Relaxed structures: Au(111) on SrSnO3(001) (orthorhombic perovskite structure)

The metal film is strained to fit the substrate, and the learned potential PET-MAD placed it. DFT then relaxed the substrate's upper half and the film's two nearest planes, with the rest of the film rigid.

The strained film alone (80 Au atoms), relaxed in r2SCAN+rVV10:
80
Lattice="5.7132 8.0662 0 -11.4264 8.0662 0 0 0 31.37" pbc="T T F"
Au -1.72 1.914 18.305
Au 0.849 3.124 18.302
Au -4.01 3.522 18.312
Au -1.436 4.735 18.302
Au -6.299 5.131 18.309
Au 1.137 5.947 18.322
Au -3.723 6.345 18.334
Au -8.585 6.75 18.323
Au 3.707 7.158 18.308
Au -1.152 7.559 18.304
Au -6.011 7.96 18.33
Au -10.864 8.367 18.3
Au 1.421 8.771 18.312
Au -3.439 9.172 18.314
Au -8.295 9.581 18.315
Au -0.87 10.379 18.298
Au -5.73 10.786 18.306
Au -3.157 11.991 18.304
Au -8.004 12.403 18.3
Au -5.441 13.608 18.308
Au -0.067 1.816 20.784
Au -2.354 3.426 20.787
Au 0.217 4.636 20.787
Au -4.642 5.037 20.787
Au 2.788 5.847 20.788
Au -2.069 6.25 20.788
Au -6.926 6.651 20.787
Au 0.5 7.459 20.783
Au -4.361 7.86 20.78
Au -9.211 8.267 20.79
Au 3.074 8.669 20.788
Au -1.785 9.07 20.789
Au -6.639 9.474 20.785
Au 0.788 10.28 20.785
Au -4.069 10.684 20.789
Au -8.923 11.09 20.785
Au -1.5 11.892 20.789
Au -6.353 12.301 20.79
Au -3.782 13.509 20.785
Au -6.066 15.125 20.786
Au -0.695 3.336 23.213
Au 1.876 4.546 23.213
Au -2.98 4.949 23.213
Au -0.409 6.159 23.213
Au -5.265 6.562 23.213
Au 2.162 7.369 23.213
Au -2.695 7.772 23.213
Au -7.551 8.175 23.213
Au 4.733 8.579 23.213
Au -0.124 8.982 23.213
Au -4.98 9.385 23.213
Au -9.836 9.789 23.213
Au 2.447 10.192 23.213
Au -2.409 10.595 23.213
Au -7.265 10.999 23.213
Au 0.162 11.805 23.213
Au -4.694 12.209 23.213
Au -2.123 13.418 23.213
Au -6.979 13.822 23.213
Au -4.409 15.032 23.213
Au -1.647 1.991 25.58
Au 0.924 3.201 25.58
Au -3.932 3.604 25.58
Au -1.361 4.814 25.58
Au -6.218 5.218 25.58
Au 1.21 6.024 25.58
Au -3.647 6.428 25.58
Au -8.503 6.831 25.58
Au 3.781 7.234 25.58
Au -1.076 7.638 25.58
Au -5.932 8.041 25.58
Au -10.788 8.444 25.58
Au 1.495 8.848 25.58
Au -3.361 9.251 25.58
Au -8.217 9.654 25.58
Au -0.79 10.461 25.58
Au -5.646 10.864 25.58
Au -3.075 12.074 25.58
Au -7.932 12.477 25.58
Au -5.361 13.687 25.58

The substrate's slab alone (72 O, 24 Sn and 24 Sr atoms), relaxed in r2SCAN+rVV10:
120
Lattice="5.7132 8.0662 0 -11.4264 8.0662 0 0 0 31.37" pbc="T T F"
O -1.129 3.951 5.5
O -6.843 8.139 5.5
O -1.13 8.139 5.5
O 4.584 8.139 5.5
O -6.842 12.017 5.5
O -1.129 12.017 5.5
O -3.128 6.045 6.09
O 2.585 6.045 6.09
O -3.128 14.111 6.09
Sr -5.724 6.045 6.175
Sr -0.01 6.045 6.175
Sr -5.724 14.111 6.175
Sr 0.027 2.012 6.402
Sr -5.686 10.078 6.402
Sr 0.027 10.078 6.402
Sn -2.731 4.079 6.592
Sn -8.445 8.012 6.593
Sn -2.732 8.012 6.593
Sn 2.982 8.012 6.593
Sn -8.444 12.145 6.592
Sn -2.731 12.145 6.592
O -8.826 10.079 6.692
O -3.112 10.079 6.692
O 2.601 10.079 6.692
O -4.515 4.247 7.628
O 1.198 4.247 7.628
O -10.229 7.845 7.628
O -4.516 7.845 7.628
O 1.197 7.845 7.628
O -4.515 12.313 7.628
O -1.723 4.28 8.316
O -7.436 7.815 8.317
O -1.723 7.815 8.317
O 3.99 7.815 8.317
O -7.436 12.346 8.316
O -1.723 12.346 8.316
O -0.108 2.014 8.949
O -5.821 10.08 8.949
O -0.108 10.08 8.949
Sn -5.695 4.025 9.338
Sn 0.018 4.025 9.338
Sn -11.408 8.07 9.339
Sn -5.695 8.07 9.339
Sn 0.018 8.07 9.339
Sn -5.695 12.091 9.338
Sr -2.725 2.015 9.396
Sr -3.033 6.046 9.419
Sr 2.68 6.046 9.419
Sr -8.438 10.081 9.396
Sr -2.725 10.081 9.396
Sr -3.033 14.113 9.419
O -5.586 6.048 9.71
O 0.127 6.048 9.71
O -5.586 14.114 9.71
O -4.097 3.747 10.606
O 1.616 3.747 10.606
O -9.81 8.352 10.606
O -4.097 8.352 10.606
O 1.616 8.352 10.606
O -4.097 11.813 10.606
O -1.222 3.758 11.027
O -6.935 8.336 11.027
O -1.222 8.336 11.027
O 4.492 8.336 11.027
O -6.935 11.824 11.027
O -1.222 11.824 11.027
O -8.451 6.048 11.883
O -2.738 6.048 11.883
O 2.975 6.048 11.883
Sr 0.136 2.015 12.21
Sr -5.893 6.048 12.175
Sr -0.18 6.048 12.175
Sr -5.578 10.081 12.21
Sr 0.135 10.081 12.21
Sr -5.893 14.114 12.175
Sn -2.842 4.027 12.266
Sn -8.555 8.069 12.265
Sn -2.842 8.069 12.265
Sn 2.871 8.069 12.265
Sn -8.555 12.094 12.266
Sn -2.842 12.094 12.266
O -8.683 10.081 12.651
O -2.97 10.081 12.651
O 2.743 10.081 12.651
O -4.584 4.28 13.284
O 1.129 4.28 13.284
O -10.297 7.816 13.284
O -4.584 7.816 13.284
O 1.129 7.816 13.284
O -4.584 12.347 13.284
O -1.669 4.252 13.982
O -7.382 7.844 13.983
O -1.669 7.844 13.983
O 4.044 7.844 13.983
O -7.382 12.319 13.982
O -1.669 12.319 13.982
O -0.261 2.015 14.905
O -5.974 10.081 14.905
O -0.261 10.081 14.905
Sn -5.594 4.082 15.008
Sn 0.119 4.082 15.008
Sn -11.307 8.014 15.008
Sn -5.594 8.014 15.008
Sn 0.119 8.014 15.008
Sn -5.594 12.149 15.008
Sr -2.833 2.015 15.199
Sr -8.546 10.081 15.199
Sr -2.833 10.081 15.199
Sr -2.872 6.048 15.44
Sr 2.842 6.048 15.44
Sr -2.872 14.114 15.44
O -5.987 6.048 15.517
O -0.273 6.048 15.517
O -5.987 14.114 15.517
O -3.993 3.952 16.102
O 1.72 3.952 16.102
O -9.706 8.144 16.102
O -3.993 8.144 16.102
O 1.72 8.144 16.102
O -3.993 12.018 16.102

The strained film alone (80 Au atoms), relaxed in r2SCAN+rVV10:
80
Lattice="5.7132 8.0662 0 -11.4264 8.0662 0 0 0 31.37" pbc="T T F"
Au -1.661 1.908 18.151
Au 0.91 3.118 18.151
Au -3.947 3.521 18.151
Au -1.376 4.731 18.151
Au -6.232 5.134 18.151
Au 1.195 5.941 18.151
Au -3.661 6.344 18.151
Au -8.517 6.748 18.151
Au 3.766 7.151 18.151
Au -1.09 7.554 18.151
Au -5.946 7.958 18.151
Au -10.803 8.361 18.151
Au 1.481 8.764 18.151
Au -3.375 9.168 18.151
Au -8.232 9.571 18.151
Au -0.804 10.377 18.151
Au -5.661 10.781 18.151
Au -3.09 11.991 18.151
Au -7.946 12.394 18.151
Au -5.375 13.604 18.151
Au -0.04 1.778 20.652
Au -2.325 3.391 20.652
Au 0.246 4.601 20.652
Au -4.61 5.005 20.652
Au 2.817 5.811 20.651
Au -2.04 6.215 20.652
Au -6.896 6.618 20.651
Au 0.531 7.424 20.651
Au -4.325 7.828 20.651
Au -9.181 8.231 20.651
Au 3.102 8.634 20.651
Au -1.754 9.038 20.652
Au -6.61 9.441 20.651
Au 0.817 10.248 20.651
Au -4.039 10.651 20.651
Au -8.895 11.054 20.652
Au -1.468 11.861 20.651
Au -6.324 12.264 20.651
Au -3.753 13.474 20.652
Au -6.039 15.087 20.652
Au -0.695 3.269 23.085
Au 1.876 4.479 23.085
Au -2.98 4.883 23.085
Au -0.409 6.093 23.085
Au -5.266 6.496 23.085
Au 2.162 7.303 23.085
Au -2.695 7.706 23.085
Au -7.551 8.109 23.085
Au 4.733 8.512 23.085
Au -0.124 8.916 23.085
Au -4.98 9.319 23.085
Au -9.836 9.722 23.085
Au 2.447 10.126 23.085
Au -2.409 10.529 23.085
Au -7.265 10.932 23.085
Au 0.162 11.739 23.085
Au -4.694 12.142 23.085
Au -2.123 13.352 23.085
Au -6.98 13.755 23.085
Au -4.409 14.965 23.085
Au -1.647 1.925 25.452
Au 0.924 3.135 25.452
Au -3.933 3.538 25.452
Au -1.362 4.748 25.452
Au -6.218 5.151 25.452
Au 1.209 5.958 25.452
Au -3.647 6.361 25.452
Au -8.503 6.765 25.452
Au 3.78 7.168 25.452
Au -1.076 7.571 25.452
Au -5.932 7.975 25.452
Au -10.788 8.378 25.452
Au 1.495 8.781 25.452
Au -3.361 9.185 25.452
Au -8.217 9.588 25.452
Au -0.79 10.395 25.452
Au -5.647 10.798 25.452
Au -3.076 12.008 25.452
Au -7.932 12.411 25.452
Au -5.361 13.621 25.452
